Relaxed structures from a DFT study of interstitial H in amorphous In-Ga-Zn oxide (In:Ga:Zn = 4:1:1)

They can include metastable forms and reference structures, such as a clean host or a free molecule. Learned potentials proposed many of the starting structures, and made any amorphous part.

A periodic cell (Ga12HIn48O102Zn12, charge +1), relaxed in HSE06:
175
Lattice="13.1759 0 0 0 13.1759 0 0 0 13.1759" pbc="T T T"
O 1.557 6.645 0.083
In 7.998 10.399 0.056
In 10.772 12.522 0.171
O 4.042 11.366 0.334
O 2.637 1.475 0.375
O 0.947 9.326 0.443
In 7.582 7.19 0.593
O 6.296 8.873 0.561
O 9.143 5.821 0.658
O 5.117 0.761 0.786
O 11.83 1.159 0.767
O 11.917 10.937 0.83
O 12.065 4.845 0.938
O 1.283 12.433 0.947
O 8.975 8.852 0.981
O 12.186 7.4 1.099
In 10.979 9.065 1.102
O 6.574 11.498 1.15
O 7.972 1.302 1.17
O 0.921 3.065 1.274
O 9.227 11.87 1.347
Ga 0.484 10.881 1.446
O 4.325 3.396 1.544
O 3.306 9.232 1.623
In 3.281 12.895 1.574
O 3.768 6.367 1.657
In 2.093 7.66 1.849
In 5.151 10.082 1.931
In 6.048 2.222 1.97
Ga 2.604 2.678 1.962
In 12.21 3.045 2.182
Zn 7.426 12.804 2.232
Ga 12.329 6.107 2.455
Zn 9.039 2.146 2.551
In 8.889 5.174 2.623
O 7.239 6.509 2.648
O 7.479 3.466 2.85
O 10.262 3.559 2.839
O 3.035 1.212 3.119
In 4.312 5.057 3.061
O 0.791 6.904 3.191
O 10.926 9.591 3.181
O 0.9 10.554 3.233
O 4.057 11.638 3.233
In 9.702 11.256 3.26
O 10.648 6.376 3.364
O 2.526 3.902 3.466
O 6.303 0.771 3.586
O 9.381 0.652 3.703
O 12.695 4.644 3.67
O 5.704 8.972 3.747
O 12.385 1.774 3.783
Ga 7.02 7.631 4.039
O 7.814 11.555 3.963
O 11.35 12.053 4.179
Zn 2.532 10.845 4.272
Ga 11.087 0.651 4.427
In 1.377 5.386 4.503
In 10.266 8.069 4.491
O 8.354 8.818 4.479
O 5.215 4.137 4.628
Zn 10.81 4.6 4.599
In 12.563 10.449 4.644
H 1.777 8.425 4.652
In 4.656 13.028 4.728
O 3.597 6.318 4.789
In 2.601 2.284 4.899
In 7.16 3.576 4.922
O 8.811 4.944 4.883
Zn 4.312 8.173 4.955
In 7.857 0.235 5.16
O 2.407 8.919 5.2
O 12.151 8.5 5.29
In 6.872 10.263 5.322
O 1.113 1.097 5.75
In 12.831 2.587 5.709
O 6.619 6.947 5.76
O 4.235 1.561 5.893
O 1.427 3.749 5.898
O 3.086 11.821 5.913
O 6.188 12.261 6.01
O 11.096 1.511 6.055
O 7.779 2.054 6.11
O 11.749 4.335 6.302
O 5.134 9.473 6.319
In 4.805 5.282 6.394
O 0.998 6.334 6.376
O 0.044 11.219 6.438
O 9.992 7.233 6.529
O 9.162 12.67 6.6
In 8.331 5.8 6.761
In 12.253 7.186 6.822
O 6.682 4.453 6.958
In 1.442 12.743 7.013
In 2.149 7.848 7.165
O 7.813 9.684 7.248
O 10.371 10.03 7.313
Zn 3.93 10.676 7.345
O 4.331 7.009 7.531
Zn 1.675 4.687 7.566
In 6.187 8.145 7.601
Ga 4.067 2 7.694
Ga 9.309 8.552 7.702
In 10.43 0.809 7.819
O 3.73 3.876 7.776
Zn 12.235 10.227 7.755
Ga 9.046 11.304 7.792
Zn 6.113 12.765 7.898
In 7.515 2.824 8.041
O 9.289 4.388 8.037
Ga 11.138 4.468 8.015
O 0.196 8.517 8.105
O 2.783 0.939 8.424
O 5.796 1.504 8.365
O 7.937 7.126 8.426
O 11.92 6.072 8.499
O 2.904 9.252 8.47
O 12.457 0.927 8.562
O 4.669 11.745 8.8
O 1.251 11.874 8.878
O 2.105 6.385 8.978
O 7.614 11.878 8.981
O 10.317 12.192 9.025
O 8.991 1.624 9.115
O 1.249 3.877 9.286
O 11.383 3.366 9.452
O 9.838 8.468 9.509
In 3.792 7.611 9.634
O 5.639 8.761 9.565
In 1.245 9.898 9.693
Zn 6.105 10.737 9.689
In 0.2 6.674 9.806
In 0.047 2.362 9.902
O 12.334 10.535 9.889
O 7.347 3.676 10.024
In 3.149 4.313 9.979
In 12.504 12.593 9.975
In 2.91 12.715 10.027
In 9.432 3.682 10.211
Ga 8.751 7.121 10.187
Zn 5.817 1.463 10.308
In 8.939 12.922 10.433
O 4.485 5.818 10.492
O 4.676 3.065 10.728
In 10.683 9.76 10.844
O 9.664 5.694 10.891
O 0.868 8.272 10.947
O 0.857 0.534 10.995
O 2.477 10.902 11.044
O 4.434 0.388 11.24
In 6.128 4.631 11.337
O 10.957 0.234 11.444
O 7.295 0.595 11.497
O 7.87 7.864 11.593
O 6.446 10.691 11.607
O 12.703 6.004 11.678
In 5.91 8.531 11.698
O 3.819 8.182 11.787
O 9.462 11.153 11.808
O 12.94 2.848 11.94
O 9.414 2.766 12.106
O 2.7 4.362 12.147
O 11.355 8.381 12.205
Zn 11.171 2.099 12.305
Ga 7.842 1.995 12.642
In 4.256 2.303 12.621
Ga 0.117 7.817 12.622
In 5.607 12.393 12.566
In 10.828 6.076 12.679
In 3.727 6.179 12.746
O 5.925 6.191 12.684
O 6.372 3.079 12.846
In 2.83 9.858 12.753
In 0.69 4.592 12.877
In 0.662 1.08 13.058

A periodic cell (Ga12HIn48O102Zn12, charge -1), relaxed in r2SCAN:
175
Lattice="13.1759 0 0 0 13.1759 0 0 0 13.1759" pbc="T T T"
In 8.014 10.389 0.049
O 1.547 6.615 0.111
O 4.01 11.367 0.269
O 2.654 1.447 0.357
O 6.293 8.86 0.501
O 0.991 9.255 0.453
O 11.96 10.765 0.495
O 9.126 5.746 0.615
In 7.566 7.151 0.561
In 11.008 12.65 0.686
O 5.123 0.751 0.774
O 1.227 12.437 0.847
O 12.07 4.83 0.978
O 8.952 8.784 0.969
O 11.053 1.609 1.124
O 12.149 7.389 1.076
In 10.941 9.063 1.097
O 6.559 11.481 1.123
O 7.977 1.236 1.177
O 0.854 2.915 1.261
Ga 0.436 10.852 1.328
O 9.22 11.779 1.366
O 4.316 3.353 1.522
In 3.258 12.87 1.535
O 3.785 6.375 1.622
O 3.329 9.251 1.603
In 2.118 7.691 1.904
In 5.182 10.05 1.909
In 6.093 2.188 1.967
Ga 2.575 2.636 1.95
Zn 7.468 12.72 2.229
Zn 9.366 1.979 2.338
In 12.199 3.056 2.29
H 11.617 12.468 2.435
Ga 12.327 6.094 2.457
In 8.881 5.124 2.597
O 7.206 6.459 2.609
O 7.516 3.441 2.788
O 10.252 3.568 2.993
In 4.34 5.026 3.003
O 3.01 1.173 3.123
O 0.758 6.863 3.126
O 0.871 10.683 3.12
O 4.099 11.633 3.149
O 11.008 9.688 3.195
O 10.647 6.407 3.339
In 9.917 11.503 3.346
O 2.49 3.896 3.42
O 6.344 0.725 3.567
O 5.729 8.947 3.725
O 9.542 0.602 3.767
O 12.71 4.649 3.759
O 12.444 1.766 3.909
Ga 7.029 7.584 4.011
O 7.925 11.544 3.969
Zn 2.61 10.734 4.103
O 8.369 8.768 4.447
In 1.465 5.5 4.53
In 10.309 8.12 4.478
O 5.225 4.056 4.566
Zn 10.788 4.643 4.613
In 12.642 10.386 4.598
Ga 11.194 0.646 4.654
O 3.634 6.256 4.743
In 4.653 13.028 4.669
In 2.585 2.312 4.892
In 7.201 3.535 4.851
O 8.81 4.965 4.874
O 2.518 8.978 4.873
O 11.347 11.997 4.855
Zn 4.256 8.165 4.958
In 7.887 0.207 5.145
O 12.238 8.411 5.318
In 6.904 10.226 5.262
O 6.655 6.895 5.72
O 1.101 1.14 5.842
O 4.26 1.581 5.834
In 12.868 2.738 5.751
O 3.142 11.813 5.818
O 1.479 3.85 5.927
O 6.189 12.229 5.958
O 7.831 2.029 6.062
O 11.146 1.644 6.235
O 11.762 4.551 6.343
In 4.836 5.235 6.343
O 5.195 9.426 6.307
O 1.066 6.508 6.391
O 10.003 7.215 6.503
O 0.433 10.7 6.463
In 1.48 8.645 6.6
In 8.321 5.775 6.747
O 9.142 12.718 6.687
In 12.182 6.909 6.768
O 6.708 4.383 6.9
In 1.588 12.709 6.978
O 7.867 9.653 7.221
O 10.388 10.053 7.248
Zn 3.921 10.582 7.236
Ga 4.073 2.025 7.635
Zn 1.76 4.902 7.564
O 4.597 6.828 7.629
In 6.247 8.103 7.59
Ga 9.374 8.539 7.698
O 3.77 3.873 7.757
Zn 12.192 10.183 7.795
Ga 9 11.266 7.772
Zn 5.997 12.732 7.821
In 10.439 0.752 7.95
In 7.51 2.762 7.992
O 9.262 4.321 8.028
Ga 11.102 4.423 8.062
O 13.171 8.435 8.171
O 2.766 9.173 8.242
O 2.846 0.867 8.3
O 5.781 1.466 8.324
O 8.008 7.107 8.422
O 11.806 6.033 8.604
O 12.396 0.762 8.74
O 4.569 11.687 8.725
O 1.275 11.837 8.828
O 7.448 11.806 8.883
O 1.264 3.737 9.11
O 2.073 6.189 9.146
O 8.904 1.54 9.156
O 10.177 12.087 9.15
O 11.335 3.233 9.417
In 3.709 7.525 9.401
O 9.881 8.502 9.509
O 5.557 8.75 9.517
In 1.277 9.844 9.652
Zn 5.968 10.688 9.653
In 0.153 6.726 9.787
In 0.056 2.335 9.862
O 12.363 10.536 9.879
O 7.288 3.611 9.991
In 3.077 4.3 9.981
In 2.966 12.716 9.972
In 9.377 3.617 10.198
Ga 8.814 7.122 10.178
In 12.777 12.532 10.191
Zn 5.799 1.507 10.27
In 8.634 12.753 10.372
O 4.443 5.815 10.53
O 4.649 3.066 10.709
O 1.215 0.662 10.824
O 9.649 5.636 10.875
In 10.678 9.85 10.88
O 0.872 8.274 10.968
O 2.408 10.922 11.03
O 4.455 0.388 11.198
In 6.105 4.638 11.299
O 7.196 0.567 11.509
O 6.412 10.678 11.547
O 7.871 7.848 11.552
In 5.877 8.477 11.631
O 12.702 5.973 11.68
O 3.777 8.177 11.711
O 9.351 11.206 11.74
O 12.945 2.813 11.932
O 9.418 2.552 11.983
O 11.937 0.168 12.067
O 11.299 8.325 12.146
O 2.67 4.292 12.169
Zn 11.2 2.143 12.446
In 5.599 12.382 12.54
In 4.268 2.317 12.621
Ga 0.114 7.79 12.636
Ga 7.837 1.931 12.652
In 10.822 6.105 12.666
In 3.678 6.194 12.689
O 5.918 6.19 12.67
In 2.84 9.818 12.706
O 6.407 3.075 12.828
In 0.735 1.021 12.861
In 0.676 4.567 12.915

A periodic cell (Ga12HIn48O102Zn12, charge -1), relaxed in HSE06:
175
Lattice="13.1759 0 0 0 13.1759 0 0 0 13.1759" pbc="T T T"
O 1.55 6.641 0.099
In 8.026 10.397 0.05
O 4.008 11.361 0.278
O 2.664 1.451 0.354
O 1.012 9.282 0.434
In 7.566 7.144 0.533
O 6.308 8.856 0.484
O 11.967 10.77 0.544
O 9.15 5.77 0.604
O 5.131 0.734 0.78
In 11.059 12.671 0.756
O 8.97 8.784 0.903
O 1.237 12.448 0.862
O 12.092 4.853 0.976
O 11.056 1.634 1.143
O 12.162 7.416 1.078
In 10.945 9.072 1.101
O 6.569 11.466 1.114
O 7.979 1.239 1.177
O 0.856 2.916 1.263
Ga 0.455 10.856 1.335
O 9.25 11.787 1.372
O 4.324 3.322 1.546
In 3.259 12.866 1.538
O 3.762 6.327 1.626
O 3.359 9.208 1.571
In 2.132 7.672 1.885
In 5.187 10.037 1.899
In 6.111 2.185 1.968
Ga 2.572 2.624 1.952
Zn 7.468 12.719 2.222
Zn 9.372 1.989 2.348
In 12.209 3.077 2.297
Ga 12.339 6.116 2.453
H 11.669 12.51 2.475
In 8.896 5.137 2.579
O 7.265 6.494 2.594
O 7.532 3.443 2.782
O 10.259 3.596 2.978
In 4.306 4.998 3.019
O 2.97 1.155 3.116
O 0.787 6.856 3.119
O 0.872 10.673 3.13
O 4.097 11.633 3.146
O 10.99 9.69 3.197
O 10.657 6.426 3.335
O 2.483 3.869 3.438
In 9.898 11.49 3.356
O 6.338 0.721 3.558
O 12.712 4.675 3.746
O 5.74 8.95 3.718
O 9.537 0.603 3.774
O 12.414 1.801 3.934
Ga 7.048 7.597 4.003
O 7.92 11.55 3.976
Zn 2.609 10.735 4.119
O 8.381 8.784 4.448
In 1.451 5.488 4.537
In 10.308 8.121 4.476
O 5.268 4.095 4.559
Zn 10.798 4.661 4.603
In 12.636 10.386 4.592
Ga 11.189 0.637 4.656
In 4.656 13.027 4.66
In 7.225 3.558 4.84
O 3.622 6.233 4.755
O 11.339 11.986 4.828
In 2.525 2.272 4.883
O 8.816 4.98 4.87
O 2.548 8.99 4.92
Zn 4.269 8.145 4.965
In 7.881 0.215 5.143
O 12.223 8.424 5.314
In 6.908 10.229 5.262
O 6.676 6.913 5.709
O 4.213 1.575 5.809
In 12.841 2.717 5.79
O 3.15 11.817 5.819
O 1.068 1.116 5.861
O 1.445 3.828 5.922
O 6.183 12.236 5.944
O 7.798 2.037 6.05
O 11.158 1.585 6.263
O 11.745 4.522 6.348
In 4.841 5.221 6.342
O 5.22 9.424 6.307
O 1.052 6.508 6.385
O 0.435 10.7 6.447
O 10.014 7.223 6.506
In 1.481 8.642 6.608
In 8.324 5.784 6.737
O 9.121 12.715 6.682
In 12.188 6.936 6.77
O 6.719 4.396 6.894
In 1.611 12.696 6.977
O 7.875 9.655 7.213
Zn 3.925 10.562 7.227
O 10.387 10.058 7.278
Ga 4.063 2.026 7.612
Zn 1.763 4.867 7.568
O 4.615 6.823 7.611
In 6.257 8.099 7.582
O 3.765 3.87 7.734
Ga 9.376 8.543 7.701
Zn 12.199 10.201 7.791
Ga 8.983 11.265 7.764
Zn 5.979 12.737 7.812
In 10.409 0.737 7.968
In 7.504 2.777 7.984
O 9.256 4.346 8.032
Ga 11.091 4.45 8.069
O 13.174 8.451 8.164
O 2.861 0.848 8.287
O 5.77 1.482 8.314
O 2.758 9.156 8.251
O 8.012 7.113 8.404
O 11.846 6.042 8.586
O 4.554 11.684 8.711
O 12.327 0.782 8.836
O 1.263 11.845 8.825
O 7.423 11.801 8.871
O 8.883 1.56 9.136
O 1.294 3.693 9.123
O 2.07 6.175 9.149
O 10.13 12.092 9.145
O 11.331 3.284 9.436
In 3.721 7.498 9.378
O 9.862 8.497 9.519
O 5.549 8.74 9.503
Zn 5.943 10.684 9.642
In 1.28 9.856 9.651
In 0.165 6.734 9.791
In 0.027 2.358 9.887
O 12.358 10.563 9.897
O 7.281 3.634 9.989
In 3.065 4.301 10.013
In 2.963 12.719 9.967
In 9.365 3.619 10.197
Ga 8.803 7.104 10.164
In 12.793 12.542 10.227
Zn 5.784 1.513 10.262
In 8.598 12.717 10.367
O 4.443 5.806 10.522
O 4.628 3.063 10.742
O 1.218 0.662 10.831
O 9.661 5.639 10.866
In 10.681 9.836 10.871
O 0.86 8.289 10.953
O 2.421 10.92 11.019
O 4.46 0.372 11.193
In 6.091 4.627 11.307
O 7.198 0.554 11.504
O 7.815 7.779 11.525
O 6.389 10.68 11.539
In 5.873 8.5 11.62
O 12.708 5.984 11.676
O 3.792 8.172 11.713
O 9.317 11.159 11.703
O 12.947 2.812 11.947
O 9.417 2.536 11.966
O 11.967 0.16 12.122
O 11.318 8.337 12.145
O 2.649 4.335 12.17
Zn 11.196 2.129 12.459
In 5.588 12.369 12.542
Ga 7.843 1.913 12.645
In 4.295 2.285 12.64
Ga 0.122 7.813 12.634
O 5.903 6.14 12.697
In 10.834 6.126 12.651
In 3.688 6.198 12.693
In 2.854 9.814 12.693
O 6.408 3.048 12.819
In 0.752 1.026 12.862
In 0.673 4.581 12.916

A periodic cell (Ga12HIn48O102Zn12, charge -1), relaxed in r2SCAN:
175
Lattice="13.1759 0 0 0 13.1759 0 0 0 13.1759" pbc="T T T"
O 1.536 6.675 0.096
In 8.019 10.358 0.052
O 4.041 11.342 0.259
O 2.669 1.476 0.432
O 0.879 9.336 0.439
O 6.27 8.856 0.5
In 7.534 7.161 0.589
O 9.127 5.835 0.688
O 5.127 0.707 0.815
O 11.839 1.21 0.788
O 1.294 12.446 0.885
O 12.049 4.782 0.963
O 8.947 8.796 1.027
O 11.83 10.961 1.038
O 12.135 7.343 1.114
O 6.586 11.462 1.135
O 8.042 1.252 1.196
In 10.958 9.038 1.159
O 0.945 3.053 1.287
O 9.258 11.849 1.32
Ga 0.456 10.92 1.402
O 4.377 3.394 1.514
O 3.751 6.385 1.632
O 3.278 9.255 1.573
In 3.292 12.867 1.553
In 6.147 2.216 1.857
In 2.085 7.694 1.916
In 5.146 10.054 1.887
Ga 2.656 2.676 1.978
In 12.233 2.962 2.213
Zn 7.474 12.741 2.211
Ga 12.325 6.031 2.464
Zn 9.122 2.053 2.574
In 8.872 5.125 2.619
O 7.136 6.407 2.634
O 7.545 3.412 2.842
O 10.287 3.513 2.864
In 4.396 5.061 3
O 0.745 6.825 3.138
O 3.089 1.191 3.16
O 0.932 10.666 3.163
In 9.903 11.428 3.227
O 4.128 11.626 3.173
O 10.963 9.597 3.261
O 10.651 6.339 3.378
O 2.561 3.908 3.452
O 6.402 0.756 3.566
O 12.725 4.567 3.741
O 5.71 8.938 3.708
O 9.564 0.592 3.771
O 12.436 1.731 3.864
Ga 6.985 7.557 4.02
O 7.951 11.53 3.965
Zn 2.63 10.77 4.179
In 1.504 5.484 4.527
In 10.276 8.055 4.519
O 8.335 8.72 4.466
O 11.466 12.003 4.483
O 5.218 4.065 4.587
Zn 10.8 4.584 4.571
In 12.663 10.295 4.564
Ga 11.205 0.624 4.658
O 3.657 6.272 4.743
In 4.695 13.062 4.66
In 2.66 2.327 4.921
In 7.156 3.491 4.904
O 8.821 4.888 4.872
Zn 4.244 8.175 4.948
O 2.509 8.975 4.873
In 7.923 0.188 5.161
In 6.877 10.22 5.224
O 12.222 8.363 5.342
In 12.914 2.75 5.662
O 6.635 6.865 5.733
O 1.142 1.146 5.826
O 4.318 1.586 5.881
O 1.51 3.846 5.931
O 3.173 11.841 5.853
O 6.225 12.233 5.975
O 7.857 2.009 6.104
O 11.266 1.582 6.253
O 11.76 4.523 6.308
O 5.179 9.435 6.297
In 4.832 5.25 6.362
O 1.098 6.471 6.394
O 0.441 10.681 6.422
O 9.993 7.181 6.523
In 1.524 8.598 6.614
In 8.315 5.754 6.742
O 9.26 12.752 6.664
In 12.205 6.846 6.76
O 6.699 4.369 6.92
In 1.6 12.732 7.008
O 7.831 9.676 7.212
O 10.341 10.048 7.183
Zn 3.936 10.602 7.277
Zn 1.759 4.865 7.596
O 4.564 6.846 7.639
In 6.217 8.108 7.587
Zn 12.183 10.096 7.641
Ga 4.083 2.037 7.677
Ga 9.342 8.537 7.675
Ga 8.932 11.277 7.675
O 3.767 3.885 7.776
Zn 6.008 12.757 7.842
In 10.507 0.874 8.023
In 7.52 2.77 8.04
O 9.265 4.329 8.03
Ga 11.105 4.381 8.03
O 0.005 8.391 8.14
O 2.839 0.897 8.343
O 2.765 9.187 8.263
O 5.787 1.48 8.361
O 7.977 7.119 8.401
O 11.854 5.961 8.59
O 4.602 11.702 8.762
O 1.292 11.878 8.86
O 7.521 11.87 8.905
O 12.349 0.609 8.993
O 10.128 12.058 9.064
O 8.904 1.542 9.186
O 1.254 3.726 9.152
O 2.08 6.19 9.178
H 10.984 11.587 9.208
O 11.303 3.115 9.319
In 3.71 7.531 9.435
O 9.857 8.481 9.479
O 5.563 8.785 9.515
In 1.214 9.877 9.596
O 12.212 10.585 9.63
Zn 6.043 10.717 9.651
In 0.157 6.711 9.793
In 0.068 2.28 9.901
O 7.328 3.681 9.999
In 3.087 4.309 10.01
In 2.937 12.74 10.02
In 9.408 3.674 10.245
Ga 8.764 7.128 10.164
Zn 5.799 1.486 10.304
In 8.692 12.821 10.485
O 4.473 5.821 10.561
In 12.877 12.467 10.589
O 4.66 3.064 10.734
O 9.711 5.716 10.835
In 10.76 9.719 10.847
O 0.753 8.339 10.939
O 1.261 0.751 11.005
O 2.257 10.957 11.066
O 4.42 0.38 11.24
In 6.131 4.583 11.392
O 7.114 0.596 11.51
O 7.838 7.835 11.559
In 5.859 8.505 11.628
O 6.479 10.686 11.552
O 12.679 5.998 11.692
O 3.756 8.207 11.703
O 9.464 11.079 11.762
O 12.84 2.833 11.922
O 9.775 0.708 11.976
O 2.649 4.335 12.161
O 11.341 8.379 12.25
O 9.384 3.226 12.291
Zn 11.039 2.261 12.469
In 5.633 12.385 12.546
Ga 8.087 1.872 12.608
In 4.283 2.245 12.614
Ga 0.084 7.807 12.647
In 10.8 6.002 12.691
O 5.912 6.149 12.737
In 3.681 6.207 12.695
In 2.772 9.846 12.708
O 6.473 2.956 12.835
In 0.668 4.583 12.884
In 0.675 1.133 13.072
In 10.806 12.488 13.165

A periodic cell (Ga12HIn48O102Zn12, charge -1), relaxed in HSE06:
175
Lattice="13.1759 0 0 0 13.1759 0 0 0 13.1759" pbc="T T T"
O 1.546 6.707 0.09
In 8.024 10.364 0.056
O 4.035 11.334 0.276
O 2.671 1.481 0.422
O 0.901 9.379 0.402
O 6.278 8.845 0.485
In 7.531 7.141 0.556
O 9.154 5.85 0.668
O 5.127 0.688 0.827
O 11.845 1.224 0.797
O 1.289 12.465 0.907
O 12.073 4.817 0.959
O 8.963 8.787 0.956
O 11.837 10.956 1.043
O 12.157 7.384 1.122
O 6.588 11.445 1.13
O 8.033 1.248 1.204
In 10.957 9.05 1.16
O 0.947 3.056 1.285
O 9.276 11.84 1.315
Ga 0.461 10.927 1.4
O 4.383 3.361 1.546
O 3.742 6.337 1.639
O 3.302 9.214 1.551
In 3.285 12.865 1.556
In 6.158 2.208 1.864
In 2.112 7.664 1.908
In 5.147 10.04 1.88
Ga 2.653 2.663 1.978
In 12.249 2.991 2.221
Zn 7.465 12.733 2.212
Ga 12.339 6.061 2.459
Zn 9.125 2.059 2.576
In 8.893 5.133 2.594
O 7.206 6.442 2.618
O 7.556 3.415 2.838
O 10.295 3.528 2.832
In 4.361 5.028 3.02
O 0.778 6.819 3.135
O 3.042 1.176 3.152
O 0.924 10.65 3.163
In 9.898 11.433 3.223
O 4.121 11.628 3.171
O 10.941 9.604 3.26
O 10.656 6.359 3.367
O 2.549 3.882 3.471
O 6.391 0.746 3.564
O 12.723 4.6 3.726
O 5.724 8.942 3.703
O 9.558 0.606 3.785
O 12.409 1.779 3.892
Ga 7.006 7.569 4.011
O 7.961 11.536 3.973
Zn 2.623 10.765 4.185
In 1.489 5.469 4.537
In 10.275 8.057 4.512
O 8.346 8.734 4.471
O 11.468 12.011 4.451
O 5.262 4.1 4.585
Zn 10.815 4.599 4.556
In 12.652 10.299 4.556
Ga 11.204 0.626 4.655
In 4.699 13.051 4.659
O 3.648 6.249 4.756
In 2.603 2.286 4.912
In 7.186 3.517 4.897
O 8.836 4.901 4.865
O 2.538 8.983 4.915
Zn 4.26 8.158 4.956
In 7.919 0.196 5.162
In 6.89 10.22 5.224
O 12.207 8.37 5.328
In 12.892 2.727 5.714
O 6.656 6.88 5.722
O 1.112 1.12 5.845
O 4.27 1.572 5.859
O 1.479 3.823 5.929
O 3.179 11.838 5.855
O 6.227 12.236 5.962
O 7.828 2.017 6.097
O 11.272 1.533 6.275
O 11.748 4.494 6.314
O 5.208 9.431 6.297
In 4.845 5.24 6.362
O 1.085 6.472 6.388
O 0.435 10.674 6.404
O 10.003 7.195 6.525
In 1.521 8.599 6.62
In 8.325 5.765 6.731
O 9.236 12.75 6.671
In 12.211 6.874 6.759
O 6.718 4.383 6.913
In 1.632 12.723 7.011
O 7.841 9.681 7.207
O 10.343 10.058 7.22
Zn 3.945 10.582 7.275
Zn 1.766 4.836 7.601
O 4.591 6.838 7.633
In 6.23 8.105 7.581
Ga 4.08 2.038 7.657
Ga 9.347 8.543 7.683
Zn 12.194 10.117 7.654
Ga 8.922 11.276 7.681
O 3.768 3.882 7.754
Zn 6.009 12.761 7.836
In 10.483 0.86 8.03
In 7.519 2.787 8.037
O 9.265 4.353 8.032
Ga 11.1 4.407 8.04
O 0.005 8.402 8.13
O 2.858 0.883 8.338
O 2.757 9.167 8.269
O 5.784 1.495 8.351
O 7.987 7.127 8.385
O 11.893 5.972 8.574
O 4.603 11.706 8.745
O 1.288 11.881 8.851
O 7.52 11.872 8.911
O 12.293 0.639 9.057
O 10.116 12.067 9.071
O 8.898 1.557 9.176
O 1.288 3.679 9.162
O 2.08 6.177 9.18
H 10.965 11.594 9.22
O 11.3 3.171 9.35
In 3.725 7.506 9.42
O 9.833 8.491 9.498
O 5.558 8.783 9.501
In 1.229 9.901 9.603
Zn 6.03 10.723 9.642
O 12.212 10.601 9.652
In 0.171 6.731 9.791
In 0.045 2.297 9.927
O 7.325 3.709 9.992
In 3.078 4.31 10.038
In 2.909 12.749 10.026
In 9.398 3.695 10.248
Ga 8.755 7.117 10.153
Zn 5.773 1.474 10.296
In 8.685 12.815 10.492
O 4.475 5.81 10.559
In 12.799 12.494 10.636
O 4.638 3.056 10.764
O 9.729 5.729 10.832
In 10.762 9.717 10.848
O 0.753 8.357 10.922
O 1.222 0.731 11.017
O 2.332 10.934 11.04
O 4.409 0.362 11.243
In 6.12 4.559 11.399
O 7.099 0.577 11.501
O 7.771 7.759 11.532
In 5.856 8.543 11.613
O 6.462 10.688 11.55
O 12.694 6.02 11.688
O 3.779 8.195 11.707
O 9.446 11.058 11.748
O 12.837 2.842 11.937
O 9.744 0.682 11.998
O 2.625 4.383 12.159
O 11.357 8.39 12.247
O 9.364 3.195 12.268
Zn 11.026 2.251 12.48
Ga 8.079 1.842 12.607
In 4.31 2.205 12.631
Ga 0.103 7.839 12.644
In 5.616 12.372 12.551
In 10.821 6.046 12.68
In 3.701 6.206 12.701
In 2.792 9.835 12.699
O 6.46 2.92 12.833
O 5.901 6.069 12.781
In 0.664 4.602 12.883
In 0.672 1.145 13.083
In 10.825 12.477 13.152
